Relaxed structures from a DFT study of these cases:
- a 2-atom Mg cluster on monolayer WSe2
- a single Mg adatom on monolayer WSe2
- a 3-atom Mg cluster on monolayer WSe2
- a 4-atom Mg cluster on monolayer WSe2
- a 5-atom Mg cluster on monolayer WSe2
- a 6-atom Mg cluster on monolayer WSe2

They can include metastable forms and reference structures, such as a clean host or a free molecule. Learned potentials proposed many of the starting structures, and made any amorphous part.

A slab (Mg3Se32W16), relaxed in r2SCAN+rVV10:
51
Lattice="13.1976 0 0 6.5988 11.4295 0 0 0 21.8" pbc="T T F"
Se 1.648 0.952 1.989
Se 4.95 0.953 1.99
Se 8.25 0.954 1.991
Se 11.55 0.953 1.99
Se 3.299 3.809 1.989
Se 6.6 3.808 1.996
Se 9.899 3.811 1.99
Se 13.197 3.81 2.023
Se 4.943 6.664 2.006
Se 8.255 6.662 2.006
Se 11.547 6.665 1.988
Se 14.846 6.668 1.989
Se 6.598 9.533 2.006
Se 9.896 9.524 1.996
Se 13.2 9.525 1.99
Se 16.495 9.525 1.996
W 3.302 0.004 3.657
W 6.6 0.001 3.657
W 9.896 0.003 3.659
W 13.199 0.021 3.664
W 1.678 2.84 3.662
W 11.52 2.841 3.663
W 4.948 2.854 3.658
W 8.25 2.854 3.66
W 6.598 5.708 3.666
W 9.917 5.706 3.664
W 13.196 5.748 3.662
W 16.479 5.704 3.661
W 8.253 8.575 3.666
W 11.553 8.572 3.656
W 14.844 8.573 3.66
W 18.141 8.576 3.666
Se 4.953 0.949 5.328
Se 8.244 0.949 5.329
Se 1.663 0.953 5.346
Se 11.536 0.953 5.345
Se 3.304 3.8 5.344
Se 6.598 3.804 5.327
Se 9.894 3.8 5.346
Se 4.944 6.664 5.326
Se 8.252 6.664 5.327
Se 11.555 6.679 5.345
Se 14.841 6.675 5.345
Se 6.599 9.529 5.327
Se 9.903 9.527 5.324
Se 13.196 9.53 5.328
Se 16.493 9.528 5.327
Se 13.198 3.81 5.377
Mg 11.668 2.89 7.73
Mg 14.746 2.962 7.726
Mg 13.166 5.569 7.726

A slab (Mg3Se32W16), relaxed in r2SCAN+rVV10:
51
Lattice="13.1976 0 0 6.5988 11.4295 0 0 0 21.8" pbc="T T F"
Se 8.241 0.948 2.006
Se 11.555 0.948 2.006
Se 1.649 0.952 1.99
Se 4.949 0.952 1.991
Se 3.299 3.807 1.99
Se 6.597 3.811 1.997
Se 9.898 3.818 2.006
Se 13.2 3.811 1.997
Se 4.952 6.669 1.99
Se 8.249 6.667 1.99
Se 11.547 6.667 1.99
Se 14.845 6.669 1.99
Se 6.599 9.525 1.99
Se 9.898 9.524 2.023
Se 13.197 9.525 1.991
Se 16.497 9.522 1.997
W 3.299 0.032 3.662
W 1.654 2.858 3.659
W 4.945 2.858 3.659
W 8.243 2.861 3.665
W 11.553 2.86 3.665
W 3.299 5.715 3.652
W 6.596 5.718 3.659
W 9.898 5.736 3.663
W 13.2 5.718 3.659
W 4.951 8.568 3.659
W 8.221 8.556 3.662
W 11.575 8.556 3.662
W 14.846 8.568 3.659
W 6.617 11.419 3.663
W 13.18 11.419 3.663
W 16.497 11.423 3.665
Se 1.656 0.962 5.345
Se 4.943 0.962 5.344
Se 8.245 0.95 5.325
Se 11.552 0.95 5.325
Se 3.299 3.818 5.327
Se 6.594 3.812 5.326
Se 9.898 3.814 5.325
Se 13.202 3.812 5.326
Se 4.942 6.663 5.326
Se 8.237 6.668 5.344
Se 11.559 6.668 5.345
Se 14.855 6.663 5.327
Se 6.594 9.514 5.344
Se 13.203 9.514 5.344
Se 16.497 9.519 5.326
Se 9.897 9.524 5.38
Mg 8.362 8.638 7.72
Mg 11.437 8.639 7.721
Mg 9.903 11.3 7.721

A slab (Mg3Se32W16), relaxed in r2SCAN+rVV10:
51
Lattice="13.1976 0 0 6.5988 11.4295 0 0 0 21.8" pbc="T T F"
Se 1.651 0.954 2.004
Se 4.949 0.951 1.987
Se 8.248 0.95 1.99
Se 11.547 0.954 2.006
Se 3.299 3.811 1.987
Se 6.599 3.809 1.987
Se 9.9 3.812 1.988
Se 13.198 3.821 2.011
Se 4.947 6.668 1.99
Se 8.252 6.667 1.988
Se 11.561 6.674 2.006
Se 14.837 6.676 2.003
Se 6.599 9.523 2.005
Se 9.908 9.519 2.011
Se 13.2 9.512 2.004
Se 16.488 9.519 2.009
W 6.593 0.006 3.645
W 4.948 2.856 3.65
W 3.301 5.708 3.645
W 9.893 5.712 3.646
W 0 0 3.667
W 3.306 0.004 3.665
W 9.89 0.001 3.665
W 1.657 2.862 3.665
W 8.248 2.857 3.65
W 11.541 2.864 3.665
W 6.599 5.714 3.65
W 13.199 5.722 3.687
W 4.945 8.564 3.665
W 8.25 8.563 3.665
W 11.555 8.57 3.686
W 14.841 8.568 3.688
Se 1.655 0.955 5.327
Se 4.953 0.963 5.328
Se 8.239 0.961 5.32
Se 11.544 0.955 5.325
Se 3.311 3.808 5.327
Se 6.598 3.809 5.311
Se 9.887 3.813 5.324
Se 13.198 3.799 5.337
Se 4.952 6.655 5.32
Se 8.246 6.656 5.324
Se 6.599 9.52 5.325
Se 9.889 9.531 5.336
Se 16.507 9.53 5.339
Se 11.55 6.668 5.36
Se 14.85 6.666 5.363
Se 13.198 9.527 5.361
Mg 13.207 7.629 7.495
Mg 13.153 7.703 10.499
Mg 13.093 7.819 13.674

A slab (Mg3Se32W16), relaxed in r2SCAN+rVV10:
51
Lattice="13.1976 0 0 6.5988 11.4295 0 0 0 21.8" pbc="T T F"
Se 1.646 0.949 1.999
Se 4.954 0.949 2
Se 8.259 0.945 2.001
Se 11.536 0.946 2
Se 3.3 3.81 1.998
Se 6.605 3.808 2.002
Se 9.898 3.811 1.994
Se 13.192 3.808 1.999
Se 4.951 6.673 2.002
Se 8.249 6.667 1.991
Se 11.549 6.666 1.989
Se 14.847 6.673 2
Se 6.6 9.523 1.994
Se 9.898 9.526 1.989
Se 13.195 9.523 1.994
Se 16.496 9.537 2.001
W 9.899 0 3.682
W 4.952 2.857 3.665
W 8.261 2.858 3.662
W 11.537 2.858 3.661
W 14.845 2.856 3.663
W 3.3 5.717 3.665
W 6.604 5.718 3.664
W 9.899 5.722 3.657
W 13.193 5.718 3.662
W 4.956 8.582 3.662
W 8.255 8.569 3.657
W 11.54 8.568 3.656
W 14.839 8.582 3.662
W 6.594 11.42 3.662
W 9.899 11.424 3.662
W 13.201 11.418 3.662
Se 1.65 0.951 5.326
Se 4.948 0.95 5.326
Se 3.299 3.809 5.329
Se 6.601 3.811 5.325
Se 9.898 3.824 5.337
Se 13.196 3.811 5.325
Se 4.951 6.669 5.325
Se 8.256 6.671 5.327
Se 11.543 6.67 5.327
Se 14.845 6.668 5.326
Se 6.611 9.517 5.337
Se 9.899 9.519 5.327
Se 13.182 9.516 5.337
Se 8.238 0.957 5.357
Se 11.557 0.958 5.358
Se 16.496 9.513 5.358
Mg 9.897 0.001 7.433
Mg 9.904 0.043 10.47
Mg 9.924 0.081 13.687

A slab (Mg3Se32W16), relaxed in r2SCAN+rVV10:
51
Lattice="13.1976 0 0 6.5988 11.4295 0 0 0 21.8" pbc="T T F"
Se 1.651 0.953 2.002
Se 4.949 0.952 1.987
Se 8.249 0.952 1.987
Se 11.547 0.953 2.002
Se 3.299 3.81 1.987
Se 6.599 3.81 1.987
Se 9.899 3.81 1.987
Se 13.197 3.819 2.008
Se 4.949 6.668 1.987
Se 8.249 6.668 1.987
Se 11.558 6.672 2.008
Se 14.837 6.672 2.007
Se 6.599 9.523 2.002
Se 9.906 9.52 2.008
Se 13.197 9.513 2.008
Se 16.489 9.52 2.009
W 6.599 0.01 3.646
W 3.307 5.711 3.646
W 9.89 5.71 3.645
W 0 0 3.666
W 3.307 0.004 3.664
W 9.891 0.003 3.664
W 1.657 2.862 3.664
W 4.949 2.857 3.652
W 8.249 2.857 3.652
W 11.541 2.862 3.665
W 6.599 5.715 3.652
W 13.198 5.721 3.687
W 4.948 8.564 3.665
W 8.249 8.564 3.664
W 11.553 8.569 3.687
W 14.842 8.569 3.687
Se 1.654 0.955 5.327
Se 4.955 0.961 5.325
Se 8.243 0.961 5.326
Se 11.544 0.955 5.327
Se 3.31 3.811 5.324
Se 6.599 3.81 5.314
Se 9.888 3.81 5.325
Se 13.198 3.799 5.338
Se 4.954 6.658 5.326
Se 8.244 6.658 5.325
Se 6.599 9.52 5.327
Se 9.888 9.53 5.338
Se 16.507 9.53 5.338
Se 11.545 6.665 5.359
Se 14.849 6.665 5.36
Se 13.197 9.528 5.358
Mg 13.201 7.626 7.49
Mg 13.147 7.714 10.521
Mg 13.09 7.82 13.728

A slab (Mg3Se32W16), relaxed in PBEsol:
51
Lattice="13.0828 0 0 6.5414 11.33 0 0 0 21.6103" pbc="T T F"
Se 1.636 0.942 1.951
Se 4.905 0.942 1.951
Se 8.169 0.94 1.966
Se 11.455 0.94 1.966
Se 3.271 3.773 1.951
Se 6.539 3.778 1.957
Se 9.812 3.786 1.966
Se 13.085 3.778 1.957
Se 4.91 6.611 1.951
Se 8.179 6.611 1.951
Se 11.445 6.611 1.951
Se 14.715 6.611 1.951
Se 6.544 9.442 1.951
Se 9.812 9.442 1.984
Se 13.08 9.442 1.951
Se 16.354 9.438 1.957
W 3.271 0.032 3.633
W 1.64 2.832 3.627
W 4.902 2.831 3.627
W 8.171 2.836 3.632
W 11.453 2.836 3.632
W 3.271 5.665 3.619
W 6.54 5.669 3.627
W 9.812 5.685 3.631
W 13.084 5.669 3.627
W 4.909 8.494 3.627
W 8.149 8.482 3.633
W 11.475 8.482 3.633
W 14.715 8.494 3.627
W 6.559 11.32 3.631
W 13.065 11.32 3.631
W 16.354 11.324 3.632
Se 8.174 0.942 5.3
Se 11.451 0.942 5.3
Se 1.641 0.953 5.323
Se 4.9 0.953 5.323
Se 3.271 3.785 5.302
Se 6.537 3.779 5.301
Se 9.812 3.78 5.3
Se 13.087 3.779 5.301
Se 4.899 6.605 5.302
Se 8.166 6.61 5.323
Se 11.458 6.61 5.323
Se 14.725 6.605 5.302
Se 6.537 9.433 5.323
Se 9.812 9.442 5.345
Se 13.087 9.432 5.323
Se 16.353 9.437 5.301
Mg 8.27 8.551 7.707
Mg 11.35 8.551 7.707
Mg 9.809 11.219 7.708

A slab (Mg3Se32W16), relaxed in rev-vdW-DF2:
51
Lattice="13.2181 0 0 6.609 11.4472 0 0 0 21.8338" pbc="T T F"
Se 1.654 0.951 1.982
Se 4.955 0.951 1.982
Se 8.256 0.951 1.993
Se 11.571 0.951 1.993
Se 3.305 3.813 1.982
Se 6.607 3.817 1.987
Se 9.914 3.822 1.993
Se 13.22 3.817 1.987
Se 4.959 6.679 1.981
Se 8.263 6.68 1.982
Se 11.564 6.68 1.982
Se 14.868 6.679 1.982
Se 6.612 9.539 1.982
Se 9.914 9.539 2.013
Se 13.215 9.539 1.982
Se 16.523 9.537 1.987
W 3.304 0.025 3.673
W 1.656 2.861 3.665
W 4.953 2.861 3.665
W 8.257 2.864 3.67
W 11.57 2.864 3.67
W 3.305 5.723 3.659
W 6.608 5.727 3.665
W 9.914 5.739 3.667
W 13.22 5.727 3.665
W 4.959 8.582 3.665
W 8.24 8.573 3.673
W 11.587 8.573 3.673
W 14.868 8.583 3.665
W 6.622 11.44 3.667
W 13.205 11.439 3.667
W 16.523 11.442 3.67
Se 8.259 0.952 5.347
Se 11.569 0.952 5.347
Se 3.305 3.822 5.349
Se 6.605 3.818 5.348
Se 9.914 3.819 5.347
Se 13.222 3.818 5.348
Se 4.951 6.674 5.349
Se 14.876 6.674 5.349
Se 16.523 9.535 5.348
Se 1.655 0.962 5.364
Se 4.954 0.962 5.364
Se 8.253 6.676 5.364
Se 11.574 6.676 5.364
Se 6.603 9.533 5.364
Se 9.913 9.539 5.389
Se 13.224 9.533 5.364
Mg 8.336 8.626 7.902
Mg 11.488 8.63 7.902
Mg 9.911 11.359 7.903

A slab (Mg3Se32W16), relaxed in PBEsol:
51
Lattice="13.0828 0 0 6.5414 11.33 0 0 0 21.6103" pbc="T T F"
Se 8.177 6.609 1.949
Se 11.448 6.609 1.949
Se 9.812 9.442 1.949
Se 1.629 0.939 1.959
Se 4.912 0.939 1.959
Se 8.19 0.936 1.965
Se 11.434 0.936 1.965
Se 3.271 3.777 1.956
Se 6.549 3.774 1.959
Se 9.812 3.775 1.958
Se 13.075 3.774 1.959
Se 4.907 6.617 1.959
Se 14.717 6.617 1.959
Se 6.54 9.443 1.958
Se 13.084 9.443 1.958
Se 16.353 9.457 1.965
W 4.908 2.831 3.629
W 8.184 2.831 3.632
W 11.44 2.832 3.633
W 14.716 2.831 3.628
W 6.546 5.668 3.628
W 9.812 5.673 3.624
W 13.079 5.668 3.628
W 16.353 5.667 3.629
W 8.183 8.494 3.624
W 11.441 8.494 3.624
W 14.716 8.505 3.633
W 17.991 8.505 3.632
W 6.537 11.324 3.633
W 9.812 11.325 3.628
W 13.088 11.324 3.633
W 9.812 0 3.658
Se 1.638 0.944 5.301
Se 4.903 0.944 5.301
Se 8.168 0.95 5.335
Se 11.457 0.95 5.335
Se 3.271 3.776 5.3
Se 6.54 3.779 5.301
Se 9.812 3.791 5.311
Se 13.084 3.779 5.301
Se 4.908 6.607 5.301
Se 8.181 6.612 5.301
Se 11.443 6.612 5.301
Se 14.717 6.607 5.301
Se 6.554 9.434 5.311
Se 9.812 9.437 5.301
Se 13.07 9.434 5.311
Se 16.354 9.431 5.335
Mg 9.812 0.001 7.524
Mg 9.816 0.035 10.65
Mg 9.831 0.072 13.942

A slab (Mg3Se32W16), relaxed in rev-vdW-DF2:
51
Lattice="13.2181 0 0 6.609 11.4472 0 0 0 21.8338" pbc="T T F"
Se 8.272 0.947 1.993
Se 11.555 0.948 1.994
Se 1.647 0.951 1.988
Se 4.962 0.95 1.988
Se 3.304 3.815 1.987
Se 6.615 3.812 1.989
Se 9.914 3.815 1.987
Se 13.213 3.813 1.988
Se 4.957 6.684 1.989
Se 8.263 6.678 1.98
Se 11.565 6.678 1.98
Se 14.87 6.684 1.988
Se 6.609 9.54 1.988
Se 9.914 9.539 1.98
Se 13.218 9.539 1.988
Se 16.522 9.552 1.993
W 9.913 -0.001 3.692
W 4.959 2.86 3.668
W 8.268 2.86 3.67
W 11.56 2.861 3.669
W 14.868 2.86 3.668
W 6.614 5.726 3.665
W 9.914 5.731 3.663
W 13.214 5.726 3.666
W 16.523 5.726 3.668
W 8.268 8.582 3.663
W 11.559 8.581 3.663
W 14.868 8.591 3.669
W 18.177 8.592 3.67
W 6.606 11.442 3.67
W 9.914 11.442 3.666
W 13.222 11.442 3.67
Se 1.655 0.953 5.348
Se 4.954 0.953 5.348
Se 3.304 3.816 5.348
Se 6.609 3.819 5.347
Se 13.218 3.819 5.348
Se 4.959 6.676 5.347
Se 8.264 6.679 5.348
Se 11.563 6.679 5.348
Se 14.868 6.676 5.348
Se 9.913 9.536 5.348
Se 8.254 0.958 5.377
Se 11.573 0.958 5.377
Se 9.914 3.828 5.356
Se 6.62 9.533 5.356
Se 13.207 9.533 5.356
Se 16.522 9.531 5.378
Mg 9.914 0.001 7.641
Mg 9.914 0.114 10.823
Mg 9.94 0.103 14.235

A slab (Mg4Se32W16), relaxed in r2SCAN+rVV10:
52
Lattice="13.1976 0 0 6.5988 11.4295 0 0 0 21.8" pbc="T T F"
Se 4.942 0.949 1.998
Se 1.649 0.951 1.997
Se 8.252 0.954 2.001
Se 11.551 0.955 2.005
Se 3.294 3.811 1.982
Se 6.603 3.812 2.001
Se 9.899 3.81 1.99
Se 13.197 3.806 2.01
Se 4.953 6.668 1.995
Se 8.252 6.668 2.005
Se 11.545 6.669 2.01
Se 14.852 6.67 2
Se 6.601 9.526 1.999
Se 9.896 9.524 1.997
Se 13.196 9.519 1.982
Se 16.5 9.528 1.995
W 4.931 2.863 3.642
W 13.194 11.411 3.642
W 1.665 2.854 3.658
W 8.263 2.865 3.659
W 11.533 2.857 3.67
W 3.305 5.713 3.659
W 6.598 5.726 3.665
W 9.89 5.702 3.67
W 13.203 5.718 3.667
W 8.246 8.577 3.667
W 11.553 8.587 3.659
W 14.849 8.578 3.659
W 18.144 8.57 3.661
W 6.601 11.425 3.667
W 9.882 11.42 3.667
W 16.506 11.423 3.665
Se 1.645 0.946 5.342
Se 8.25 0.94 5.335
Se 11.55 0.949 5.335
Se 4.957 0.957 5.349
Se 3.31 3.812 5.332
Se 6.589 3.818 5.335
Se 13.2 3.809 5.325
Se 4.947 6.673 5.329
Se 8.246 6.671 5.335
Se 11.548 6.67 5.326
Se 14.852 6.67 5.326
Se 6.596 9.523 5.335
Se 9.89 9.524 5.342
Se 13.205 9.533 5.333
Se 16.501 9.52 5.329
Se 9.886 3.803 5.354
Mg 7.96 2.701 7.813
Mg 9.716 11.321 7.778
Mg 4.723 2.597 7.859
Mg 12.862 11.376 7.863

A slab (Mg4Se32W16), relaxed in r2SCAN+rVV10:
52
Lattice="13.1976 0 0 6.5988 11.4295 0 0 0 21.8" pbc="T T F"
Se 4.953 0.947 2.005
Se 1.648 0.953 1.985
Se 8.24 0.954 1.984
Se 11.541 0.956 1.996
Se 3.304 3.807 2.011
Se 6.608 3.808 2.003
Se 9.896 3.806 2.003
Se 13.194 3.811 1.997
Se 4.947 6.666 1.979
Se 8.256 6.669 1.994
Se 11.557 6.666 2.018
Se 14.846 6.669 2.003
Se 6.595 9.523 1.99
Se 9.9 9.524 1.993
Se 13.204 9.533 2.01
Se 16.495 9.529 2.001
W 6.595 5.732 3.649
W 6.614 0.01 3.674
W 9.882 0.01 3.656
W 4.961 2.848 3.669
W 8.251 2.83 3.668
W 11.542 2.856 3.664
W 14.835 2.85 3.658
W 3.306 5.727 3.659
W 9.892 5.709 3.666
W 13.212 5.702 3.674
W 4.947 8.563 3.653
W 8.248 8.575 3.658
W 11.544 8.589 3.668
W 14.847 8.578 3.667
W 9.885 11.42 3.654
W 19.792 11.428 3.651
Se 1.647 0.948 5.322
Se 4.943 0.949 5.348
Se 11.544 0.945 5.322
Se 3.31 3.804 5.337
Se 6.607 3.816 5.331
Se 9.895 3.806 5.336
Se 13.2 3.803 5.344
Se 4.952 6.664 5.332
Se 8.247 6.673 5.324
Se 11.552 6.668 5.327
Se 14.86 6.667 5.348
Se 6.594 9.525 5.318
Se 9.889 9.526 5.333
Se 13.2 9.53 5.334
Se 16.504 9.532 5.325
Se 8.237 0.961 5.365
Mg 6.208 2.19 7.774
Mg 14.585 4.868 7.833
Mg 2.965 2.186 7.947
Mg 4.505 4.918 7.958

A slab (Mg4Se32W16), relaxed in r2SCAN+rVV10:
52
Lattice="13.1976 0 0 6.5988 11.4295 0 0 0 21.8" pbc="T T F"
Se 1.65 0.953 1.994
Se 4.95 0.96 2.012
Se 8.249 0.953 1.993
Se 11.547 0.951 1.987
Se 3.304 3.817 2.002
Se 6.599 3.817 2.004
Se 9.897 3.809 1.987
Se 13.197 3.81 1.984
Se 4.95 6.668 1.977
Se 8.242 6.667 2.001
Se 11.549 6.666 1.994
Se 14.855 6.667 2.002
Se 6.595 9.519 2.001
Se 9.893 9.523 2.01
Se 13.204 9.523 2.011
Se 16.503 9.521 2.003
W 11.547 2.857 3.65
W 3.293 0.003 3.669
W 6.605 0.004 3.67
W 9.898 0.009 3.654
W 13.191 0.006 3.651
W 4.95 2.866 3.675
W 8.256 2.853 3.654
W 14.837 2.858 3.651
W 3.31 5.721 3.664
W 6.587 5.721 3.664
W 9.9 5.705 3.651
W 13.194 5.705 3.652
W 4.949 8.559 3.664
W 8.24 8.567 3.673
W 11.547 8.566 3.667
W 14.855 8.568 3.674
Se 1.64 0.958 5.324
Se 4.949 0.952 5.334
Se 8.255 0.956 5.334
Se 11.546 0.963 5.321
Se 3.297 3.814 5.344
Se 6.604 3.812 5.348
Se 9.907 3.803 5.321
Se 13.191 3.805 5.321
Se 4.951 6.669 5.347
Se 8.249 6.662 5.343
Se 11.549 6.657 5.323
Se 14.85 6.664 5.343
Se 6.595 9.527 5.343
Se 9.899 9.524 5.332
Se 13.197 9.524 5.333
Se 16.501 9.527 5.347
Mg 4.934 4.836 7.809
Mg 6.536 7.564 7.813
Mg 16.575 7.567 7.837
Mg 4.986 6.647 10.258

A slab (Mg4Se32W16), relaxed in r2SCAN+rVV10:
52
Lattice="13.1976 0 0 6.5988 11.4295 0 0 0 21.8" pbc="T T F"
Se 4.953 0.948 2.003
Se 8.248 0.948 2.005
Se 11.544 0.949 2.01
Se 1.655 0.951 2.01
Se 3.3 3.809 1.995
Se 6.598 3.811 1.989
Se 9.9 3.809 1.993
Se 13.198 3.816 2.01
Se 4.95 6.665 1.989
Se 8.246 6.667 1.987
Se 11.553 6.673 2.001
Se 14.846 6.67 2.006
Se 6.599 9.526 1.994
Se 9.903 9.526 2.005
Se 13.198 9.525 1.983
Se 16.492 9.527 2.001
W 3.305 -0.001 3.675
W 1.655 2.861 3.67
W 4.95 2.865 3.655
W 8.243 2.867 3.652
W 11.543 2.859 3.669
W 3.31 5.709 3.656
W 6.598 5.715 3.655
W 9.889 5.716 3.652
W 13.195 5.721 3.675
W 4.952 8.564 3.652
W 8.24 8.562 3.653
W 11.557 8.576 3.663
W 14.838 8.578 3.662
W 6.599 11.424 3.668
W 13.197 11.418 3.664
W 16.492 11.424 3.675
Se 1.649 0.954 5.334
Se 4.954 0.957 5.344
Se 8.245 0.958 5.338
Se 11.55 0.953 5.333
Se 3.306 3.811 5.332
Se 6.597 3.817 5.322
Se 9.892 3.817 5.324
Se 13.197 3.809 5.334
Se 4.955 6.664 5.322
Se 8.245 6.663 5.322
Se 11.54 6.669 5.34
Se 14.853 6.667 5.34
Se 6.596 9.516 5.325
Se 9.897 9.521 5.338
Se 13.199 9.525 5.341
Se 16.499 9.516 5.34
Mg 11.525 10.143 7.844
Mg 13.521 7.75 7.905
Mg 14.616 10.672 7.869
Mg 13.192 9.582 10.326

A slab (Mg4Se32W16), relaxed in r2SCAN+rVV10:
52
Lattice="13.1976 0 0 6.5988 11.4295 0 0 0 21.8" pbc="T T F"
Se 1.657 0.955 2.01
Se 4.945 0.954 2.005
Se 8.243 0.953 1.991
Se 11.547 0.953 1.997
Se 3.303 3.812 1.994
Se 6.593 3.813 1.997
Se 9.895 3.813 1.99
Se 13.198 3.802 1.976
Se 4.949 6.663 1.994
Se 8.246 6.67 2.005
Se 11.546 6.669 2
Se 14.856 6.663 1.998
Se 6.599 9.517 2.009
Se 9.898 9.524 1.982
Se 13.195 9.526 2
Se 16.504 9.528 1.977
W 13.202 5.69 3.638
W 14.87 8.581 3.64
W 6.6 0.013 3.666
W 9.89 0.001 3.657
W 13.194 0.001 3.664
W 4.95 2.864 3.668
W 8.248 2.858 3.657
W 11.543 2.865 3.657
W 14.842 2.878 3.656
W 3.318 5.705 3.669
W 6.593 5.71 3.668
W 9.887 5.707 3.665
W 8.268 8.573 3.671
W 11.529 8.583 3.658
W 18.126 8.566 3.657
W 9.908 11.412 3.671
Se 1.65 0.957 5.324
Se 4.951 0.956 5.338
Se 8.251 0.961 5.33
Se 11.545 0.955 5.323
Se 6.603 3.807 5.337
Se 9.892 3.804 5.33
Se 13.185 3.816 5.335
Se 11.547 6.649 5.336
Se 8.247 6.663 5.338
Se 6.595 9.522 5.324
Se 13.212 9.534 5.338
Se 16.486 9.533 5.337
Se 3.307 3.81 5.35
Se 4.953 6.661 5.35
Se 14.835 6.674 5.358
Se 9.914 9.515 5.362
Mg 3.348 5.686 7.666
Mg 11.773 8.436 7.711
Mg 13.437 5.69 7.807
Mg 14.995 8.374 7.805

A slab (Mg4Se32W16), relaxed in r2SCAN+rVV10:
52
Lattice="13.1976 0 0 6.5988 11.4295 0 0 0 21.8" pbc="T T F"
Se 1.65 0.948 1.996
Se 4.94 0.947 1.998
Se 8.251 0.953 1.999
Se 11.551 0.955 2.006
Se 3.292 3.813 1.977
Se 6.601 3.811 1.999
Se 9.897 3.809 1.983
Se 13.196 3.802 2.007
Se 4.955 6.669 1.993
Se 8.252 6.668 2.006
Se 11.54 6.67 2.007
Se 14.847 6.667 1.995
Se 6.605 9.528 1.999
Se 9.895 9.527 1.996
Se 13.196 9.517 1.977
Se 16.502 9.528 1.992
W 4.928 2.865 3.639
W 13.194 11.407 3.639
W 1.668 2.852 3.656
W 8.264 2.867 3.658
W 11.53 2.858 3.671
W 3.308 5.716 3.656
W 6.598 5.726 3.666
W 9.889 5.699 3.671
W 13.199 5.716 3.662
W 4.952 8.573 3.66
W 8.247 8.579 3.669
W 11.553 8.591 3.656
W 14.853 8.579 3.656
W 6.604 11.425 3.669
W 9.882 11.42 3.67
W 16.507 11.423 3.666
Se 8.249 0.936 5.337
Se 11.549 0.951 5.339
Se 3.31 3.818 5.335
Se 6.585 3.818 5.337
Se 13.201 3.809 5.324
Se 4.947 6.674 5.331
Se 8.248 6.669 5.339
Se 11.549 6.671 5.324
Se 14.85 6.669 5.321
Se 6.597 9.523 5.34
Se 13.211 9.53 5.335
Se 16.501 9.519 5.331
Se 1.646 0.947 5.351
Se 4.961 0.959 5.356
Se 9.882 3.801 5.36
Se 9.891 9.524 5.351
Mg 7.988 2.706 7.715
Mg 9.847 11.399 7.687
Mg 4.786 2.66 7.808
Mg 12.946 11.387 7.808

A slab (Mg4Se32W16), relaxed in r2SCAN+rVV10:
52
Lattice="13.1976 0 0 6.5988 11.4295 0 0 0 21.8" pbc="T T F"
Se 1.649 0.96 2.007
Se 4.95 0.953 1.993
Se 8.248 0.953 1.985
Se 11.546 0.953 1.994
Se 3.298 3.816 2
Se 6.599 3.809 1.986
Se 9.897 3.809 1.986
Se 13.199 3.816 2.001
Se 4.942 6.665 2.002
Se 8.248 6.665 1.995
Se 11.555 6.665 2
Se 14.848 6.668 1.978
Se 6.59 9.52 2.009
Se 9.905 9.52 2.007
Se 13.202 9.52 2
Se 16.492 9.52 2.002
W 3.304 0.003 3.667
W 6.607 0.01 3.655
W 9.891 0.011 3.656
W 13.193 0.003 3.668
W 4.962 2.859 3.655
W 8.249 2.857 3.651
W 11.536 2.858 3.655
W 14.847 2.869 3.671
W 6.605 5.703 3.656
W 9.893 5.704 3.655
W 13.21 5.721 3.661
W 16.486 5.721 3.662
W 8.249 8.567 3.667
W 11.558 8.566 3.671
W 14.847 8.56 3.662
W 18.137 8.566 3.673
Se 1.65 0.953 5.33
Se 4.957 0.957 5.325
Se 8.248 0.963 5.327
Se 11.541 0.956 5.327
Se 3.312 3.809 5.343
Se 6.608 3.804 5.327
Se 9.888 3.804 5.326
Se 13.185 3.81 5.343
Se 4.955 6.656 5.344
Se 8.249 6.659 5.327
Se 11.542 6.656 5.343
Se 6.598 9.524 5.33
Se 9.899 9.524 5.33
Se 13.204 9.536 5.343
Se 16.49 9.536 5.344
Se 14.847 6.667 5.361
Mg 16.421 5.763 7.748
Mg 13.288 5.757 7.764
Mg 14.845 8.474 7.759
Mg 14.867 6.662 10.21

A slab (Mg4Se32W16), relaxed in r2SCAN+rVV10:
52
Lattice="13.1976 0 0 6.5988 11.4295 0 0 0 21.8" pbc="T T F"
Se 1.647 0.954 2.006
Se 4.951 0.954 2.006
Se 8.247 0.95 1.986
Se 11.549 0.951 1.987
Se 3.299 3.824 2.011
Se 6.596 3.809 1.986
Se 9.898 3.81 1.979
Se 13.2 3.809 1.986
Se 4.941 6.672 1.998
Se 8.248 6.669 1.986
Se 11.549 6.67 1.986
Se 14.856 6.672 2
Se 6.586 9.517 2.01
Se 9.898 9.522 2.006
Se 13.21 9.517 2.011
Se 16.497 9.515 1.998
W 9.898 0.009 3.646
W 8.253 2.86 3.648
W 11.544 2.86 3.648
W 6.606 5.71 3.646
W 9.898 5.71 3.648
W 13.189 5.71 3.646
W 3.299 0 3.671
W 6.61 0.006 3.666
W 13.186 0.006 3.665
W 4.96 2.864 3.666
W 14.836 2.864 3.666
W 16.498 5.733 3.677
W 8.248 8.559 3.665
W 11.548 8.559 3.666
W 14.864 8.564 3.677
W 18.13 8.563 3.676
Se 1.645 0.955 5.33
Se 4.954 0.955 5.33
Se 8.257 0.966 5.327
Se 11.54 0.966 5.326
Se 3.299 3.809 5.34
Se 6.615 3.81 5.327
Se 9.898 3.81 5.314
Se 13.181 3.81 5.327
Se 8.256 6.653 5.326
Se 11.54 6.653 5.327
Se 6.599 9.525 5.34
Se 9.898 9.519 5.33
Se 13.197 9.525 5.34
Se 4.968 6.657 5.367
Se 14.829 6.656 5.367
Se 16.498 9.546 5.367
Mg 16.492 5.811 7.703
Mg 14.924 8.519 7.702
Mg 18.068 8.53 7.723
Mg 16.502 7.626 10.121
